Relaxed surfaces of La2Ni4GeSn3 (P-4m2)

Miller indices refer to the conventional cell with roughly a = 4.4 Å, c = 10.2 Å. A slab's termination, or an adsorbate's site, needn't be the most stable one. Unless it was free, the lattice is the bulk crystal's, which may come from another functional.

A (112) slab with H added as an adsorbate (3 Ge, 1 H, 6 La, 12 Ni and 9 Sn atoms), relaxed in r2SCAN with the first 18 atoms held:
31
Lattice="6.2424 0 0 0 11.8249 0 0 0 22.3482" pbc="T T F"
Sn 1.512 10.536 6.75
Sn 3.385 2.567 6.877
Ni 1.43 4.048 7.08
Ge 5.992 2.565 7.447
La 4.765 5.693 7.351
La 4.636 11.377 7.421
Ni 2.845 8.598 7.648
Sn 1.63 6.436 7.728
Ni 0.314 8.537 7.674
Ni 1.58 1.009 7.828
Sn 4.705 8.708 9.322
Ni 4.552 2.74 9.368
La 1.634 3.89 9.794
Sn 0.058 0.969 9.924
Ge 3.054 0.969 9.924
Ni 0.239 6.882 9.924
Ni 2.941 6.882 9.924
La 1.634 9.874 10.055
Sn 4.718 5.052 10.455
Ni 4.573 11.029 10.504
Ni 1.579 1.134 11.97
Sn 1.594 7.006 12.108
Ge 6.082 11.223 12.433
La 4.68 2.364 12.512
Ni 3.397 5.251 12.572
Ni 5.997 5.253 12.586
La 4.736 8.18 12.563
Ni 1.408 9.501 12.709
Sn 3.263 11.224 12.866
Sn 1.564 3.527 13.024
H 4.695 5.801 13.426

A (112) slab with H added as an adsorbate (3 Ge, 1 H, 6 La, 12 Ni and 9 Sn atoms), relaxed in r2SCAN with the first 18 atoms held:
31
Lattice="6.2424 0 0 0 11.8249 0 0 0 22.3482" pbc="T T F"
Sn 1.512 10.536 6.75
Sn 3.385 2.567 6.877
Ni 1.43 4.048 7.08
Ge 5.992 2.565 7.447
La 4.765 5.693 7.351
La 4.636 11.377 7.421
Ni 2.845 8.598 7.648
Sn 1.63 6.436 7.728
Ni 0.314 8.537 7.674
Ni 1.58 1.009 7.828
Sn 4.705 8.708 9.322
Ni 4.552 2.74 9.368
La 1.634 3.89 9.794
Sn 0.058 0.969 9.924
Ge 3.054 0.969 9.924
Ni 0.239 6.882 9.924
Ni 2.941 6.882 9.924
La 1.634 9.874 10.055
Sn 4.765 5.056 10.534
Ni 4.544 11.03 10.472
Ni 1.566 0.934 12.02
Ni 2.77 5.149 12.063
Sn 1.575 7.312 12.109
La 4.591 2.384 12.444
Ge 5.977 11.192 12.393
Ni 0.153 5.315 12.469
La 4.727 8.048 12.544
Ni 1.423 9.709 12.755
Sn 1.44 3.251 13.045
Sn 3.365 11.203 12.975
H 5.466 5.948 13.506

A (112) slab with CO added as an adsorbate (1 C, 3 Ge, 6 La, 12 Ni, 1 O and 9 Sn atoms), relaxed in r2SCAN with the first 18 atoms held:
32
Lattice="6.2424 0 0 0 11.8249 0 0 0 22.3482" pbc="T T F"
Sn 1.512 10.536 6.75
Sn 3.385 2.567 6.877
Ni 1.43 4.048 7.08
Ge 5.992 2.565 7.447
La 4.765 5.693 7.351
La 4.636 11.377 7.421
Ni 2.845 8.598 7.648
Sn 1.63 6.436 7.728
Ni 0.314 8.537 7.674
Ni 1.58 1.009 7.828
Sn 4.705 8.708 9.322
Ni 4.552 2.74 9.368
La 1.634 3.89 9.794
Sn 0.058 0.969 9.924
Ge 3.054 0.969 9.924
Ni 0.239 6.882 9.924
Ni 2.941 6.882 9.924
La 1.634 9.874 10.055
Sn 4.724 5.051 10.398
Ni 4.574 11.037 10.503
Ni 1.569 1.199 11.965
Sn 1.596 7.067 12.104
Ge 6.09 11.29 12.424
La 4.687 2.409 12.523
Ni 3.426 5.307 12.552
Ni 5.976 5.312 12.57
La 4.745 8.338 12.686
Ni 1.416 9.567 12.712
Sn 3.254 11.305 12.857
Sn 1.565 3.592 13.042
C 4.689 5.828 13.768
O 4.689 6.542 14.744

A (112) slab with CO added as an adsorbate (1 C, 3 Ge, 6 La, 12 Ni, 1 O and 9 Sn atoms), relaxed in r2SCAN with the first 18 atoms held:
32
Lattice="6.2424 0 0 0 11.8249 0 0 0 22.3482" pbc="T T F"
Sn 1.512 10.536 6.75
Sn 3.385 2.567 6.877
Ni 1.43 4.048 7.08
Ge 5.992 2.565 7.447
La 4.765 5.693 7.351
La 4.636 11.377 7.421
Ni 2.845 8.598 7.648
Sn 1.63 6.436 7.728
Ni 0.314 8.537 7.674
Ni 1.58 1.009 7.828
Sn 4.705 8.708 9.322
Ni 4.552 2.74 9.368
La 1.634 3.89 9.794
Sn 0.058 0.969 9.924
Ge 3.054 0.969 9.924
Ni 0.239 6.882 9.924
Ni 2.941 6.882 9.924
La 1.634 9.874 10.055
Ni 4.561 11.027 10.484
Sn 4.646 5.062 10.556
Ni 0.463 5.181 11.938
Ni 1.615 0.908 11.998
Sn 1.713 7.298 12.108
Ge 6.022 11.196 12.395
La 4.65 2.386 12.452
Ni 3.014 5.192 12.645
La 4.83 8.117 12.571
Ni 1.46 9.692 12.748
Sn 3.409 11.193 12.984
Sn 1.503 3.198 13.06
C 4 5.73 13.934
O 4.685 6.279 14.72

A (112) slab with CO added as an adsorbate (1 C, 3 Ge, 6 La, 12 Ni, 1 O and 9 Sn atoms), relaxed in r2SCAN with the first 18 atoms held:
32
Lattice="6.2424 0 0 0 11.8249 0 0 0 22.3482" pbc="T T F"
Sn 1.512 10.536 6.75
Sn 3.385 2.567 6.877
Ni 1.43 4.048 7.08
Ge 5.992 2.565 7.447
La 4.765 5.693 7.351
La 4.636 11.377 7.421
Ni 2.845 8.598 7.648
Sn 1.63 6.436 7.728
Ni 0.314 8.537 7.674
Ni 1.58 1.009 7.828
Sn 4.705 8.708 9.322
Ni 4.552 2.74 9.368
La 1.634 3.89 9.794
Sn 0.058 0.969 9.924
Ge 3.054 0.969 9.924
Ni 0.239 6.882 9.924
Ni 2.941 6.882 9.924
La 1.634 9.874 10.055
Sn 4.704 5.055 10.534
Ni 4.566 11.004 10.472
Ni 1.556 0.995 12.013
Sn 1.658 7.387 12.089
Ni 2.84 5.201 12.2
Ni 0.323 5.29 12.157
La 4.613 2.365 12.434
Ge 6.017 11.202 12.395
La 4.805 8.09 12.549
Sn 3.298 11.16 12.869
Sn 1.486 3.282 13.09
Ni 1.288 9.631 13.231
C 0.924 9.347 14.91
O 0.618 9.121 15.999

A (112) slab (3 Ge, 6 La, 12 Ni and 9 Sn atoms), relaxed in r2SCAN with the first 18 atoms held:
30
Lattice="6.2424 0 0 0 11.8249 0 0 0 22.3482" pbc="T T F"
Sn 1.512 10.536 6.75
Sn 3.385 2.567 6.877
Ni 1.43 4.048 7.08
Ge 5.992 2.565 7.447
La 4.765 5.693 7.351
La 4.636 11.377 7.421
Ni 2.845 8.598 7.648
Sn 1.63 6.436 7.728
Ni 0.314 8.537 7.674
Ni 1.58 1.009 7.828
Sn 4.705 8.708 9.322
Ni 4.552 2.74 9.368
La 1.634 3.89 9.794
Sn 0.058 0.969 9.924
Ge 3.054 0.969 9.924
Ni 0.239 6.882 9.924
Ni 2.941 6.882 9.924
La 1.634 9.874 10.055
Sn 4.707 5.056 10.526
Ni 4.551 11.024 10.48
Ni 1.579 0.929 12.024
Sn 1.633 7.329 12.12
Ni 0.316 5.229 12.171
Ni 2.844 5.164 12.198
La 4.635 2.381 12.425
Ge 5.993 11.195 12.399
La 4.767 8.071 12.497
Ni 1.434 9.716 12.766
Sn 3.387 11.196 12.973
Sn 1.508 3.227 13.094
